Relaxed crystal structures

K2Ru(NO)(NO2)2Cl3 (P21/m), relaxed in r2SCANh:
{"group": "P2_1/m", "cell": {"a": 6.904, "b": 7.643, "c": 10.303, "beta": 102.5}, "sites": [["K", "2e", 0.1044, 0.25, 0.1313], ["K", "2e", 0.7163, 0.25, 0.469], ["Ru", "2e", 0.3852, 0.25, 0.7644], ["N", "2e", 0.5015, 0.25, 0.9305], ["N", "4f", 0.1962, 0.0565, 0.8035], ["Cl", "2e", 0.2081, 0.25, 0.5443], ["Cl", "4f", 0.4012, 0.5262, 0.2937], ["O", "2e", 0.5632, 0.25, 0.042], ["O", "4f", 0.1318, 0.556, 0.7218], ["O", "4f", 0.1555, 0.0529, 0.9143]]}

KNO2 (Cm), relaxed in r2SCANh:
{"group": "Cm", "cell": {"a": 6.927, "b": 5.708, "c": 4.087, "beta": 116.78}, "sites": [["K", "2a", 0, 0, 0], ["N", "2a", 0.5218, 0, 0.5791], ["O", "4b", 0.4244, 0.1848, 0.4338]]}

BiO(N3) (P4/nmm), relaxed in r2SCANh:
{"group": "P4/nmm", "origin": 2, "cell": {"a": 3.748, "c": 11.349}, "sites": [["O", "2a", 0.75, 0.25, 0], ["Bi", "2c", 0.25, 0.25, 0.1141], ["N", "2c", 0.25, 0.25, 0.7937], ["N", "2c", 0.25, 0.25, 0.6856], ["N", "2c", 0.25, 0.25, 0.5858]]}

Na3ScO2(N3)2 (R-3m), relaxed in r2SCANh:
{"group": "R-3m", "cell": {"a": 3.274, "c": 47.555}, "sites": [["Sc", "3a", 0, 0, 0], ["Na", "3b", 0, 0, 0.5], ["Na", "6c", 0, 0, 0.7225], ["O", "6c", 0, 0, 0.3557], ["N", "6c", 0, 0, 0.0867], ["N", "6c", 0, 0, 0.1112], ["N", "6c", 0, 0, 0.1357]]}

Na2LiScO2(N3)2 (C2/m), relaxed in r2SCANh:
{"group": "C2/m", "cell": {"a": 5.559, "b": 3.235, "c": 15.232, "beta": 92.15}, "sites": [["Sc", "2a", 0, 0, 0], ["Li", "2d", 0.5, 0, 0.5], ["Na", "4i", 0.6839, 0, 0.1756], ["O", "4i", 0.3406, 0, 0.0709], ["N", "4i", 0.0227, 0, 0.2739], ["N", "4i", 0.095, 0, 0.3465], ["N", "4i", 0.1654, 0, 0.4196]]}

Na2LiScO2(N3)2 (Cm), relaxed in r2SCANh:
{"group": "Cm", "cell": {"a": 5.552, "b": 3.247, "c": 15.215, "beta": 92.17}, "sites": [["Sc", "2a", 0, 0, 0], ["O", "2a", 0.3399, 0, 0.0715], ["Na", "2a", 0.6832, 0, 0.1752], ["N", "2a", 0.0228, 0, 0.2745], ["N", "2a", 0.0985, 0, 0.3468], ["N", "2a", 0.1742, 0, 0.4191], ["Na", "2a", 0.5136, 0, 0.5167], ["N", "2a", 0.8533, 0, 0.6161], ["N", "2a", 0.9252, 0, 0.6888], ["N", "2a", 0.9959, 0, 0.762], ["Li", "2a", 0.3346, 0, 0.8397], ["O", "2a", 0.6582, 0, 0.9299]]}

LiScO2 (R-3m), relaxed in r2SCANh:
{"group": "R-3m", "cell": {"a": 3.091, "c": 14.61}, "sites": [["Sc", "3a", 0, 0, 0], ["Li", "3b", 0, 0, 0.5], ["O", "6c", 0, 0, 0.2568]]}

Na6MgTiO4(N3)4 (P2/m), relaxed in r2SCANh:
{"group": "P2/m", "cell": {"a": 5.532, "b": 3.194, "c": 15.628, "beta": 91.71}, "sites": [["Mg", "1a", 0, 0, 0], ["Ti", "1e", 0.5, 0.5, 0], ["Na", "1g", 0.5, 0, 0.5], ["Na", "1f", 0, 0.5, 0.5], ["Na", "2m", 0.6827, 0, 0.1668], ["Na", "2n", 0.1802, 0.5, 0.1656], ["O", "2m", 0.36, 0, 0.067], ["O", "2n", 0.8112, 0.5, 0.0629], ["N", "2m", 0.0184, 0, 0.2619], ["N", "2m", 0.0915, 0, 0.3324], ["N", "2m", 0.1643, 0, 0.4029], ["N", "2n", 0.5152, 0.5, 0.2634], ["N", "2n", 0.5901, 0.5, 0.3336], ["N", "2n", 0.6649, 0.5, 0.404]]}

Na2LiScO2(N3)2 (Cm), relaxed in r2SCANh:
{"group": "Cm", "cell": {"a": 5.625, "b": 3.275, "c": 15.625, "beta": 98.95}, "sites": [["Sc", "2a", 0, 0, 0], ["O", "2a", 0.3636, 0, 0.0722], ["Na", "2a", 0.739, 0, 0.1698], ["N", "2a", 0.111, 0, 0.2713], ["N", "2a", 0.2083, 0, 0.3423], ["N", "2a", 0.3065, 0, 0.414], ["Na", "2a", 0.6747, 0, 0.5052], ["N", "2a", 0.047, 0, 0.6069], ["N", "2a", 0.1384, 0, 0.6786], ["N", "2a", 0.2285, 0, 0.7516], ["Li", "2a", 0.5859, 0, 0.8196], ["O", "2a", 0.6382, 0, 0.9357]]}

Na2LiScO2(N3)2 (C2/m), relaxed in r2SCANh:
{"group": "C2/m", "cell": {"a": 5.558, "b": 3.243, "c": 31.131, "beta": 102.38}, "sites": [["Sc", "2a", 0, 0, 0], ["Sc", "2d", 0, 0.5, 0.5], ["O", "4i", 0.3759, 0, 0.0355], ["Na", "4i", 0.7709, 0, 0.0879], ["N", "4i", 0.1588, 0, 0.137], ["N", "4i", 0.2703, 0, 0.1732], ["N", "4i", 0.3816, 0, 0.2094], ["Na", "4i", 0.7695, 0, 0.2586], ["N", "4i", 0.1576, 0, 0.3079], ["N", "4i", 0.2659, 0, 0.3442], ["N", "4i", 0.3729, 0, 0.3808], ["Li", "4i", 0.7483, 0, 0.4203], ["O", "4i", 0.624, 0.5, 0.4646]]}
